Relaxed structures from a DFT study of the Σ9 (7 7 10)/(-1 -1 14)[1-10] asymmetric tilt grain boundary in bcc Ta

They can include metastable forms and reference structures, such as a clean host or a free molecule. Learned potentials proposed many of the starting structures, and made any amorphous part.

One form of the boundary (Ta230), relaxed in r2SCAN:
230
Lattice="9.3474 0 0.0004 4.6737 16.4413 -0.0066 -2.335 -5.8735 27.4826" pbc="T T T"
Ta 4.675 8.209 -0.001
Ta 9.348 8.221 -0.001
Ta 2.337 1.394 0.204
Ta 7.011 1.44 0.369
Ta 4.668 11.031 0.503
Ta 9.353 11.031 0.503
Ta 2.337 4.238 0.633
Ta 7.01 4.289 0.669
Ta 4.674 13.861 0.95
Ta 9.348 13.861 0.95
Ta 2.337 7.064 1.145
Ta 7.011 7.054 1.145
Ta 4.652 0.213 1.389
Ta 9.369 0.213 1.39
Ta 7.011 9.873 1.734
Ta 11.684 9.863 1.703
Ta 4.727 3.054 1.818
Ta 9.294 3.053 1.817
Ta 7.011 12.687 2.081
Ta 11.685 12.674 2.142
Ta 4.672 5.921 2.352
Ta 9.349 5.921 2.35
Ta 7.011 15.494 2.519
Ta 11.685 15.564 2.578
Ta 2.337 1.931 2.929
Ta 4.671 8.71 2.856
Ta 9.351 8.711 2.854
Ta 4.695 11.491 3.332
Ta 9.326 11.492 3.33
Ta 2.337 4.716 3.353
Ta 7.011 4.799 3.418
Ta 7.011 1.967 3.742
Ta 4.615 14.313 3.77
Ta 9.408 14.313 3.771
Ta 7.011 7.591 3.899
Ta 2.336 7.548 3.973
Ta 0.105 0.623 4.147
Ta 4.569 0.623 4.144
Ta 4.66 3.553 4.571
Ta 9.362 3.551 4.569
Ta 11.683 10.367 4.616
Ta 7.012 10.421 4.739
Ta 7.009 13.247 4.718
Ta 11.687 13.145 4.889
Ta 7.011 -0.579 5.421
Ta 2.338 -0.49 5.443
Ta 4.871 6.349 5.407
Ta 9.155 6.35 5.394
Ta 2.339 2.394 5.631
Ta 4.673 9.22 5.704
Ta 9.351 9.224 5.713
Ta 2.338 5.143 5.918
Ta 7.01 4.025 6.102
Ta 4.638 11.998 6.112
Ta 9.387 12.005 6.105
Ta 5.499 1.53 6.556
Ta 8.522 1.53 6.558
Ta 7.012 7.934 6.618
Ta 2.341 8.08 6.651
Ta 0.094 -1.328 6.917
Ta 4.579 -1.325 6.921
Ta 7.012 13.056 7.255
Ta 11.684 13.46 7.54
Ta 4.445 3.894 7.614
Ta 9.573 3.903 7.609
Ta 2.332 1.146 7.779
Ta 11.678 10.637 7.952
Ta 7.002 10.378 8.135
Ta 7.012 5.726 8.237
Ta 9.324 7.958 8.243
Ta 4.705 8.004 8.254
Ta 7.008 -0.326 8.396
Ta 2.339 5.945 8.355
Ta 9.301 12.803 8.748
Ta 4.723 12.81 8.753
Ta 7.008 2.913 8.87
Ta 2.338 -1.251 8.993
Ta 4.679 1.085 9.214
Ta 9.335 1.09 9.219
Ta 2.336 3.333 9.531
Ta 4.697 5.644 9.795
Ta 9.327 5.635 9.804
Ta 7.018 8.044 9.813
Ta 2.334 8.177 9.856
Ta 4.646 10.327 9.97
Ta 9.378 10.315 9.974
Ta 7.016 12.653 10.293
Ta 11.681 12.687 10.282
Ta -0.117 -1.429 10.517
Ta 4.79 -1.434 10.523
Ta 2.341 0.849 10.865
Ta 7.008 0.898 10.937
Ta 4.721 3.183 11.085
Ta 9.307 3.181 11.089
Ta 7.009 5.482 11.299
Ta 2.342 5.519 11.361
Ta 4.692 7.897 11.455
Ta 9.331 7.897 11.485
Ta 7.013 10.195 11.653
Ta 11.683 10.224 11.675
Ta 4.684 12.521 11.913
Ta 9.341 12.524 11.941
Ta 2.338 -1.62 12.221
Ta 7.012 -1.609 12.269
Ta 0.027 0.684 12.458
Ta 4.653 0.684 12.466
Ta 2.343 2.997 12.747
Ta 7.009 3.003 12.769
Ta 9.346 5.349 12.945
Ta 4.677 5.351 12.953
Ta 2.341 7.744 13.095
Ta 7.008 7.736 13.104
Ta 4.679 10.023 13.337
Ta 9.342 10.041 13.348
Ta 7.008 12.348 13.58
Ta 11.69 12.339 13.578
Ta -0.003 -1.783 13.902
Ta 4.679 -1.792 13.9
Ta 2.345 0.515 14.132
Ta 7.008 0.533 14.143
Ta 4.679 2.82 14.376
Ta 9.346 2.812 14.386
Ta 2.341 5.208 14.536
Ta 7.01 5.206 14.527
Ta 4.678 7.554 14.712
Ta 9.344 7.559 14.733
Ta 7.034 9.873 15.014
Ta 11.661 9.872 15.023
Ta 4.675 12.165 15.211
Ta 9.349 12.177 15.26
Ta 2.346 -1.968 15.54
Ta 7.004 -1.965 15.567
Ta 0.004 0.333 15.805
Ta 4.675 0.361 15.827
Ta 2.356 2.66 15.996
Ta 6.995 2.659 16.025
Ta 9.345 5.037 16.12
Ta 4.678 5.075 16.181
Ta 2.381 7.375 16.391
Ta 6.966 7.374 16.395
Ta 4.679 9.659 16.543
Ta 9.347 9.708 16.615
Ta 6.897 11.99 16.957
Ta 11.804 11.985 16.963
Ta 0.006 -2.131 17.198
Ta 4.672 -2.097 17.187
Ta 2.309 0.242 17.506
Ta 7.041 0.23 17.51
Ta 9.354 2.38 17.624
Ta 4.669 2.513 17.667
Ta 2.36 4.922 17.676
Ta 6.99 4.913 17.686
Ta 9.351 7.224 17.95
Ta 2.352 9.466 18.262
Ta 7.008 9.472 18.267
Ta 9.35 11.807 18.488
Ta 4.679 7.644 18.611
Ta 6.964 -2.254 18.727
Ta 2.386 -2.246 18.732
Ta 9.349 4.611 19.125
Ta 4.68 10.883 19.084
Ta 2.363 2.599 19.237
Ta 6.982 2.553 19.227
Ta 4.675 4.831 19.244
Ta 4.686 0.178 19.345
Ta 0.009 -0.081 19.529
Ta 9.356 9.411 19.702
Ta 0.003 -2.903 19.94
Ta 2.115 6.653 19.872
Ta 7.242 6.662 19.866
Ta 4.675 -2.499 20.226
Ta 7.108 11.881 20.559
Ta 11.593 11.885 20.563
Ta 9.346 2.476 20.83
Ta 4.676 2.622 20.862
Ta 3.165 9.026 20.923
Ta 6.188 9.027 20.925
Ta 2.301 -1.449 21.375
Ta 7.049 -1.442 21.368
Ta 4.677 6.532 21.379
Ta 9.35 5.413 21.563
Ta 2.336 1.332 21.768
Ta 7.014 1.337 21.776
Ta 9.349 8.162 21.85
Ta 9.35 11.046 22.038
Ta 2.533 4.207 22.086
Ta 6.816 4.207 22.073
Ta 4.676 11.136 22.06
Ta 0.001 -2.589 22.592
Ta 4.675 0.136 22.741
Ta 4.678 -2.69 22.763
Ta 0.005 0.19 22.864
Ta 2.326 7.005 22.911
Ta 7.028 7.003 22.909
Ta 7.118 9.933 23.336
Ta 11.582 9.934 23.333
Ta 9.352 3.008 23.507
Ta 4.676 2.965 23.582
Ta 2.28 -3.756 23.709
Ta 7.073 -3.757 23.71
Ta 4.676 8.589 23.738
Ta 6.992 -0.935 24.149
Ta 4.676 5.757 24.063
Ta 9.351 5.84 24.127
Ta 2.361 -0.935 24.151
Ta 2.337 1.846 24.626
Ta 7.016 1.846 24.625
Ta 9.35 8.625 24.552
Ta 0.003 -5.007 24.902
Ta 4.676 -4.937 24.961
Ta 2.339 4.636 25.13
Ta 7.015 4.635 25.129
Ta 0.003 -2.118 25.338
Ta 4.677 -2.131 25.399
Ta 4.677 0.684 25.747
Ta 2.393 7.503 25.663
Ta 6.96 7.503 25.663
Ta 0.003 0.694 25.777
Ta 2.318 10.344 26.09
Ta 7.035 10.343 26.091
Ta 4.677 3.503 26.336
Ta 9.351 3.492 26.336
Ta 2.339 -3.304 26.53
Ta 7.013 -3.304 26.53
Ta 4.677 6.267 26.811
Ta 9.351 6.319 26.847
Ta 2.334 -0.474 26.978
Ta 7.019 -0.475 26.977
Ta 4.676 9.116 27.111
Ta 9.351 9.163 27.276

One form of the boundary (Ta112), relaxed in r2SCAN:
112
Lattice="4.6737 0 0 0 16.4413 0.0044 0 1.1858 26.7243" pbc="T T T"
Ta 3.505 13.08 0.075
Ta 1.168 6.206 0.41
Ta 3.505 15.861 0.612
Ta 1.168 9.06 0.781
Ta 3.505 2.209 1.088
Ta 1.168 11.923 1.216
Ta 3.505 5.015 1.544
Ta 1.168 14.717 1.806
Ta 3.505 7.867 2.007
Ta 1.168 1.059 2.253
Ta 3.505 10.742 2.313
Ta 1.168 3.85 2.763
Ta 3.505 13.574 2.939
Ta 1.168 6.692 3.149
Ta 1.168 9.513 3.519
Ta 3.505 16.342 3.506
Ta 3.505 2.694 3.959
Ta 1.168 12.446 4.023
Ta 3.505 5.503 4.242
Ta 3.505 8.368 4.933
Ta 3.505 11.261 4.908
Ta 1.168 15.201 4.939
Ta 1.168 1.548 4.97
Ta 1.168 4.242 5.712
Ta 1.168 7.161 5.947
Ta 3.505 13.878 5.935
Ta 1.168 9.914 6.17
Ta 3.505 16.674 6.292
Ta 3.505 5.789 6.822
Ta 1.168 12.729 6.959
Ta 3.505 3.049 7.122
Ta 3.505 10.893 7.413
Ta 1.168 1.298 7.582
Ta 3.505 8.191 8.24
Ta 1.168 5.738 8.272
Ta 1.168 15.108 8.655
Ta 1.168 10.517 8.853
Ta 3.505 13.138 8.851
Ta 3.505 0.84 9.133
Ta 1.168 3.252 9.448
Ta 3.505 5.621 9.738
Ta 1.168 7.972 10
Ta 3.505 10.359 10.32
Ta 1.168 12.815 10.491
Ta 1.168 0.777 10.732
Ta 3.505 15.01 10.725
Ta 3.505 3.081 11.046
Ta 1.168 5.439 11.312
Ta 3.505 7.81 11.605
Ta 1.168 10.208 11.885
Ta 3.505 12.553 12.143
Ta 1.168 14.852 12.362
Ta 3.505 0.692 12.496
Ta 1.168 2.936 12.677
Ta 3.505 5.267 12.936
Ta 1.168 7.635 13.249
Ta 3.505 9.999 13.475
Ta 1.168 12.367 13.788
Ta 3.505 14.698 14.047
Ta 1.168 16.942 14.228
Ta 3.505 2.782 14.362
Ta 1.168 5.081 14.581
Ta 3.505 7.426 14.839
Ta 1.168 9.825 15.119
Ta 3.505 12.195 15.412
Ta 1.168 14.553 15.678
Ta 1.168 2.624 15.999
Ta 3.505 16.858 15.992
Ta 3.505 4.82 16.233
Ta 1.168 7.275 16.404
Ta 3.505 9.662 16.724
Ta 1.168 12.014 16.986
Ta 3.505 14.382 17.276
Ta 1.168 16.794 17.591
Ta 1.168 4.496 17.873
Ta 3.505 7.117 17.871
Ta 3.505 2.527 18.069
Ta 1.168 9.444 18.484
Ta 3.505 11.896 18.452
Ta 3.505 16.336 19.142
Ta 1.168 6.741 19.311
Ta 1.168 14.585 19.602
Ta 3.505 4.905 19.765
Ta 1.168 11.845 19.902
Ta 1.168 0.96 20.432
Ta 3.505 7.72 20.554
Ta 1.168 3.757 20.789
Ta 3.505 10.474 20.777
Ta 3.505 13.392 21.012
Ta 3.505 2.434 21.785
Ta 1.168 6.373 21.816
Ta 1.168 9.266 21.791
Ta 3.505 16.086 21.754
Ta 1.168 12.131 22.482
Ta 3.505 5.188 22.701
Ta 1.168 14.94 22.765
Ta 1.168 1.292 23.218
Ta 3.505 8.121 23.205
Ta 3.505 10.942 23.575
Ta 1.168 4.06 23.785
Ta 3.505 13.784 23.961
Ta 1.168 6.893 24.411
Ta 3.505 16.576 24.471
Ta 1.168 9.767 24.717
Ta 3.505 2.918 24.918
Ta 1.168 12.619 25.18
Ta 3.505 5.711 25.508
Ta 1.168 15.425 25.636
Ta 3.505 8.574 25.943
Ta 1.168 1.773 26.112
Ta 3.505 11.428 26.314
Ta 1.168 4.554 26.649

One form of the boundary (Ta115), relaxed in r2SCAN:
115
Lattice="4.6737 0 0 0 16.4413 0.003 -2.3369 -4.4276 27.4039" pbc="T T T"
Ta 2.337 0 0
Ta 0 9.641 0.156
Ta 2.337 2.82 0.597
Ta 0 12.437 0.552
Ta 2.337 5.628 1.09
Ta 0 15.281 1.091
Ta 2.337 8.461 1.357
Ta 0 1.683 1.774
Ta 2.337 11.275 1.762
Ta 2.337 14.112 2.183
Ta 0 4.475 2.264
Ta 0 7.304 2.629
Ta 2.337 0.481 2.804
Ta 0 10.128 2.94
Ta 2.337 3.287 3.395
Ta 0 12.882 3.362
Ta 2.337 6.202 4.035
Ta 2.337 9.025 3.995
Ta 0 15.769 3.954
Ta 2.337 11.717 4.81
Ta 2.337 14.494 4.807
Ta 0 2.171 4.87
Ta 0 5.003 5.045
Ta 0 7.736 5.422
Ta 2.337 0.645 5.543
Ta 0 10.509 5.92
Ta 0 13.232 6.046
Ta 2.337 3.958 6.05
Ta 2.337 8.976 6.603
Ta 0 -0.361 7.056
Ta 2.337 14.077 7.332
Ta 2.337 6.398 7.631
Ta 0 4.183 7.743
Ta 2.337 1.951 7.761
Ta 0 8.732 8.149
Ta 2.337 11.301 8.179
Ta 0 13.595 8.798
Ta 2.337 -0.421 9.086
Ta 0 1.721 9.273
Ta 2.337 4.135 9.352
Ta 0 6.37 9.546
Ta 2.337 8.691 9.668
Ta 0 11.014 9.929
Ta 2.337 13.401 10.306
Ta 0 -0.668 10.679
Ta 2.337 1.658 10.891
Ta 0 3.948 11.015
Ta 2.337 6.243 11.195
Ta 0 8.558 11.342
Ta 2.337 10.877 11.565
Ta 0 13.221 11.911
Ta 2.337 -0.855 12.278
Ta 0 1.482 12.535
Ta 2.337 3.805 12.726
Ta 0 6.081 12.856
Ta 2.337 8.404 13.004
Ta 0 10.698 13.239
Ta 2.337 13.051 13.505
Ta 0 -1.032 13.899
Ta 2.337 1.321 14.165
Ta 0 3.615 14.401
Ta 2.337 5.938 14.549
Ta 0 8.213 14.679
Ta 2.337 10.537 14.87
Ta 0 12.874 15.126
Ta 2.337 -1.202 15.494
Ta 0 1.142 15.84
Ta 2.337 3.461 16.062
Ta 0 5.776 16.21
Ta 2.337 8.071 16.39
Ta 0 10.361 16.514
Ta 2.337 12.687 16.726
Ta 0 -1.383 17.099
Ta 2.337 1.005 17.476
Ta 0 3.328 17.737
Ta 2.337 5.649 17.859
Ta 0 7.884 18.053
Ta 2.337 10.298 18.132
Ta 0 12.44 18.319
Ta 2.337 -1.576 18.607
Ta 0 0.718 19.226
Ta 2.337 3.287 19.256
Ta 0 10.068 19.644
Ta 2.337 7.836 19.662
Ta 0 5.621 19.774
Ta 0 -2.058 20.073
Ta 2.337 12.38 20.348
Ta 0 3.043 20.802
Ta 2.337 -1.214 21.358
Ta 0 8.061 21.355
Ta 2.337 1.51 21.485
Ta 0 11.374 21.862
Ta 2.337 4.283 21.983
Ta 2.337 7.016 22.359
Ta 2.337 9.848 22.535
Ta 0 -2.475 22.598
Ta 0 0.301 22.594
Ta 0 2.994 23.409
Ta 0 5.816 23.37
Ta 2.337 -3.75 23.451
Ta 2.337 -0.863 24.043
Ta 0 8.731 24.009
Ta 2.337 1.891 24.465
Ta 0 11.538 24.601
Ta 2.337 4.715 24.776
Ta 2.337 7.543 25.141
Ta 0 -2.094 25.222
Ta 0 0.744 25.643
Ta 2.337 10.336 25.631
Ta 0 3.558 26.047
Ta 2.337 -3.262 26.313
Ta 0 6.39 26.315
Ta 0 9.199 26.807
Ta 2.337 -0.419 26.852
Ta 2.337 2.377 27.249

One form of the boundary (Ta114), relaxed in r2SCAN:
114
Lattice="4.6737 0 0 0 16.4413 -0.0187 0 6.1706 27.1481" pbc="T T T"
Ta 3.505 4.806 0.281
Ta 1.168 14.431 0.308
Ta 3.505 7.616 0.574
Ta 1.168 0.841 0.839
Ta 3.505 10.468 0.931
Ta 1.168 3.645 1.403
Ta 3.505 13.257 1.449
Ta 1.168 6.42 1.866
Ta 3.505 16.079 1.929
Ta 1.168 9.314 2.193
Ta 3.505 2.505 2.498
Ta 1.168 12.106 2.58
Ta 1.168 14.881 3.137
Ta 3.505 8.135 3.191
Ta 3.505 5.321 3.309
Ta 1.168 1.35 3.673
Ta 3.505 10.885 3.698
Ta 3.505 13.69 4.316
Ta 1.168 4.105 4.4
Ta 1.168 6.885 4.553
Ta 3.505 16.475 4.555
Ta 3.505 2.767 5.263
Ta 1.168 9.75 5.268
Ta 1.168 12.624 5.359
Ta 3.505 7.971 5.782
Ta 1.168 15.305 6.043
Ta 3.505 11.492 6.333
Ta 3.505 5.134 6.643
Ta 1.168 2.248 6.703
Ta 3.505 16.755 7.065
Ta 1.168 7.254 7.334
Ta 3.505 14.074 7.709
Ta 3.505 9.466 7.945
Ta 1.168 11.732 7.964
Ta 3.505 2.604 8.478
Ta 1.168 4.695 8.534
Ta 1.168 16.527 8.501
Ta 3.505 6.96 8.915
Ta 1.168 9.319 9.415
Ta 3.505 11.763 9.51
Ta 1.168 14.021 9.646
Ta 3.505 16.375 9.972
Ta 1.168 2.338 10.156
Ta 3.505 4.599 10.335
Ta 1.168 6.827 10.592
Ta 3.505 9.177 10.928
Ta 1.168 11.571 11.129
Ta 3.505 13.876 11.348
Ta 1.168 16.222 11.568
Ta 3.505 18.575 11.779
Ta 1.168 4.401 12.027
Ta 3.505 6.67 12.289
Ta 1.168 9.018 12.547
Ta 3.505 11.391 12.768
Ta 1.168 13.719 12.992
Ta 3.505 16.07 13.192
Ta 1.168 18.377 13.452
Ta 3.505 4.204 13.703
Ta 1.168 6.511 13.963
Ta 3.505 8.862 14.163
Ta 1.168 11.19 14.387
Ta 3.505 13.563 14.608
Ta 1.168 15.911 14.866
Ta 3.505 18.18 15.128
Ta 1.168 4.006 15.376
Ta 3.505 6.359 15.587
Ta 1.168 8.705 15.807
Ta 3.505 11.01 16.026
Ta 1.168 13.404 16.227
Ta 3.505 15.754 16.563
Ta 1.168 17.982 16.821
Ta 3.505 20.243 16.999
Ta 1.168 6.206 17.183
Ta 3.505 8.561 17.509
Ta 1.168 10.818 17.646
Ta 3.505 13.262 17.74
Ta 1.168 15.621 18.24
Ta 3.505 17.886 18.621
Ta 3.505 6.055 18.654
Ta 1.168 19.977 18.677
Ta 3.505 10.849 19.191
Ta 1.168 13.115 19.21
Ta 1.168 8.507 19.446
Ta 3.505 15.327 19.821
Ta 1.168 5.826 20.09
Ta 1.168 17.447 20.513
Ta 3.505 20.333 20.452
Ta 1.168 11.089 20.823
Ta 3.505 7.277 21.112
Ta 1.168 14.61 21.373
Ta 3.505 9.957 21.796
Ta 3.505 12.831 21.887
Ta 1.168 19.814 21.893
Ta 1.168 6.106 22.6
Ta 3.505 15.696 22.602
Ta 1.168 8.891 22.839
Ta 3.505 18.476 22.755
Ta 1.168 11.696 23.457
Ta 3.505 21.231 23.482
Ta 1.168 17.26 23.846
Ta 3.505 7.7 24.018
Ta 1.168 14.446 23.964
Ta 3.505 10.476 24.575
Ta 1.168 20.076 24.658
Ta 3.505 13.267 24.962
Ta 1.168 6.502 25.226
Ta 3.505 16.161 25.29
Ta 1.168 9.324 25.706
Ta 3.505 18.936 25.752
Ta 1.168 12.113 26.224
Ta 3.505 21.74 26.316
Ta 1.168 14.965 26.582
Ta 3.505 8.15 26.847
Ta 1.168 17.775 26.874

One form of the boundary (Ta228), relaxed in r2SCAN:
228
Lattice="9.3474 0 0.0014 4.6737 16.4413 -0.0028 2.3313 5.6377 27.2066" pbc="T T T"
Ta 0 0 0
Ta 4.674 0 0
Ta 7.013 9.647 0.209
Ta 11.682 9.647 0.209
Ta 9.347 2.815 0.42
Ta 4.674 2.837 0.45
Ta 7.018 12.452 0.7
Ta 11.677 12.452 0.701
Ta 9.347 5.631 0.99
Ta 4.674 5.647 1.053
Ta 7.022 15.281 1.169
Ta 11.672 15.281 1.17
Ta 9.347 8.458 1.346
Ta 4.674 8.477 1.395
Ta 2.346 1.67 1.643
Ta 7.001 1.67 1.643
Ta 4.674 11.283 1.847
Ta 9.347 11.295 1.834
Ta 2.322 4.468 2.123
Ta 7.026 4.468 2.123
Ta 4.674 14.116 2.391
Ta 9.347 14.107 2.375
Ta 2.354 7.275 2.571
Ta 6.994 7.275 2.571
Ta 9.348 16.922 2.819
Ta 14.021 16.924 2.766
Ta 7.021 10.144 3.053
Ta 11.675 10.144 3.051
Ta 9.347 3.325 3.242
Ta 4.674 3.353 3.272
Ta 7.011 12.948 3.517
Ta 11.683 12.948 3.516
Ta 9.348 6.185 3.844
Ta 9.349 9.001 4.022
Ta 7.004 15.733 4.013
Ta 11.691 15.732 4.015
Ta 4.674 9.008 4.07
Ta 4.674 6.218 4.382
Ta 2.386 2.132 4.462
Ta 6.962 2.131 4.464
Ta 4.674 11.763 4.585
Ta 9.348 11.762 4.648
Ta 2.222 4.876 4.907
Ta 7.126 4.876 4.907
Ta 9.347 14.594 5.242
Ta 7.126 7.76 5.314
Ta 11.57 7.758 5.314
Ta 4.674 14.584 5.274
Ta 14.022 17.417 5.376
Ta 9.347 17.368 5.544
Ta 4.675 3.702 6.08
Ta 9.347 3.691 6.099
Ta 6.913 10.61 6.142
Ta 11.782 10.609 6.135
Ta 7.005 13.503 6.304
Ta 11.69 13.502 6.305
Ta 9.348 9.078 6.636
Ta 4.675 8.444 6.713
Ta 7.034 16.23 6.906
Ta 11.66 16.226 6.91
Ta 3.281 5.903 7.222
Ta 6.069 5.905 7.221
Ta 9.353 6.208 7.23
Ta 4.675 12.235 7.256
Ta 9.345 12.412 7.278
Ta 2.256 3.162 7.58
Ta 7.093 3.169 7.588
Ta 14.02 17.578 7.91
Ta 9.35 17.883 8.105
Ta 7.137 8.246 8.271
Ta 11.561 8.249 8.269
Ta 4.671 14.859 8.608
Ta 9.345 15.063 8.567
Ta 4.672 10.112 8.887
Ta 9.35 10.342 8.924
Ta 6.979 12.477 8.879
Ta 11.714 12.456 8.869
Ta 4.673 4.009 9.153
Ta 6.972 17.399 9.376
Ta 11.722 17.395 9.378
Ta 9.345 3.429 9.457
Ta 4.674 7.357 9.567
Ta 2.144 5.596 9.702
Ta 7.206 5.595 9.701
Ta 9.349 7.776 9.964
Ta 7.005 10.119 10.382
Ta 11.689 10.117 10.393
Ta 4.668 12.526 10.416
Ta 9.35 12.625 10.445
Ta 7.021 14.848 10.487
Ta 11.668 14.842 10.474
Ta 9.348 17.198 10.844
Ta 14.017 17.208 10.867
Ta 2.359 3.155 11.117
Ta 6.98 3.152 11.11
Ta 4.677 5.403 11.518
Ta 9.344 5.402 11.521
Ta 6.996 7.661 11.637
Ta 11.698 7.661 11.638
Ta 4.677 9.954 11.89
Ta 9.344 9.998 11.932
Ta 6.998 12.396 12.043
Ta 11.694 12.399 12.06
Ta 4.668 14.701 12.18
Ta 9.348 14.723 12.193
Ta 7.001 17.045 12.446
Ta 11.689 17.04 12.472
Ta 4.673 2.926 12.788
Ta 9.342 2.908 12.795
Ta 2.317 5.223 13.102
Ta 7.03 5.222 13.117
Ta 4.669 7.505 13.349
Ta 9.352 7.539 13.355
Ta 7.011 9.806 13.548
Ta 11.684 9.818 13.54
Ta 4.673 12.255 13.668
Ta 9.345 12.268 13.66
Ta 7.005 14.535 13.852
Ta 11.688 14.568 13.859
Ta 14.04 16.85 14.105
Ta 9.327 16.852 14.091
Ta 11.683 19.147 14.42
Ta 7.015 19.165 14.412
Ta 4.667 5.033 14.736
Ta 9.356 5.029 14.762
Ta 7.009 7.35 15.015
Ta 11.688 7.372 15.027
Ta 4.662 9.674 15.147
Ta 9.358 9.677 15.165
Ta 7.012 12.075 15.276
Ta 11.68 12.12 15.318
Ta 4.659 14.413 15.57
Ta 9.36 14.412 15.57
Ta 7.012 16.671 15.687
Ta 11.679 16.67 15.689
Ta 9.376 18.921 16.097
Ta 13.997 18.918 16.09
Ta 2.34 4.865 16.341
Ta 7.008 4.875 16.363
Ta 4.688 7.231 16.733
Ta 9.336 7.225 16.721
Ta 7.006 9.448 16.762
Ta 11.689 9.547 16.791
Ta 4.668 11.956 16.814
Ta 9.351 11.954 16.825
Ta 7.008 14.297 17.244
Ta 9.151 16.478 17.506
Ta 14.213 16.478 17.506
Ta 11.682 14.716 17.641
Ta 4.635 4.678 17.83
Ta 9.385 4.674 17.832
Ta 7.011 18.644 17.751
Ta 11.684 18.064 18.054
Ta 4.643 9.617 18.338
Ta 9.377 9.596 18.329
Ta 7.007 11.731 18.283
Ta 11.685 11.961 18.32
Ta 7.012 7.01 18.641
Ta 11.686 7.214 18.599
Ta 4.795 13.824 18.938
Ta 9.22 13.827 18.937
Ta 7.007 4.19 19.102
Ta 2.337 4.495 19.298
Ta 9.263 18.904 19.62
Ta 14.101 18.911 19.628
Ta 7.012 9.661 19.929
Ta 11.681 9.838 19.951
Ta 7.004 15.865 19.978
Ta 10.287 16.169 19.986
Ta 13.076 16.17 19.986
Ta 4.696 5.847 20.298
Ta 9.323 5.843 20.302
Ta 11.682 13.629 20.495
Ta 7.008 12.995 20.571
Ta 4.667 8.571 20.903
Ta 9.352 8.57 20.903
Ta 4.575 11.464 21.072
Ta 9.444 11.463 21.065
Ta 7.009 18.382 21.109
Ta 11.682 18.371 21.128
Ta 7.01 4.705 21.664
Ta 2.335 4.657 21.832
Ta 11.683 7.489 21.934
Ta 4.786 14.315 21.893
Ta 9.23 14.314 21.893
Ta 7.009 7.479 21.965
Ta 9.23 17.198 22.301
Ta 14.135 17.197 22.3
Ta 7.009 10.311 22.559
Ta 11.683 10.311 22.622
Ta 9.395 19.943 22.744
Ta 13.971 19.942 22.745
Ta 11.682 15.856 22.826
Ta 11.683 13.066 23.138
Ta 4.666 6.341 23.192
Ta 9.353 6.341 23.194
Ta 7.008 13.072 23.185
Ta 7.009 15.888 23.363
Ta 4.673 9.125 23.691
Ta 9.345 9.125 23.691
Ta 11.683 18.72 23.935
Ta 7.009 18.748 23.965
Ta 4.682 11.929 24.156
Ta 9.336 11.929 24.155
Ta 2.336 5.149 24.441
Ta 7.009 5.151 24.389
Ta 9.363 14.798 24.636
Ta 14.003 14.799 24.637
Ta 7.009 7.966 24.833
Ta 11.683 7.958 24.817
Ta 9.331 17.605 25.084
Ta 14.035 17.605 25.084
Ta 7.01 10.778 25.374
Ta 11.683 10.79 25.361
Ta 9.356 20.404 25.564
Ta 14.01 20.403 25.564
Ta 11.683 13.596 25.812
Ta 7.009 13.615 25.862
Ta 4.684 6.793 26.037
Ta 9.334 6.792 26.038
Ta 7.009 16.442 26.218
Ta 11.683 16.426 26.154
Ta 4.68 9.621 26.507
Ta 9.339 9.622 26.507
Ta 11.683 19.236 26.757
Ta 7.009 19.258 26.787
Ta 4.675 12.426 26.998
Ta 9.344 12.426 26.998
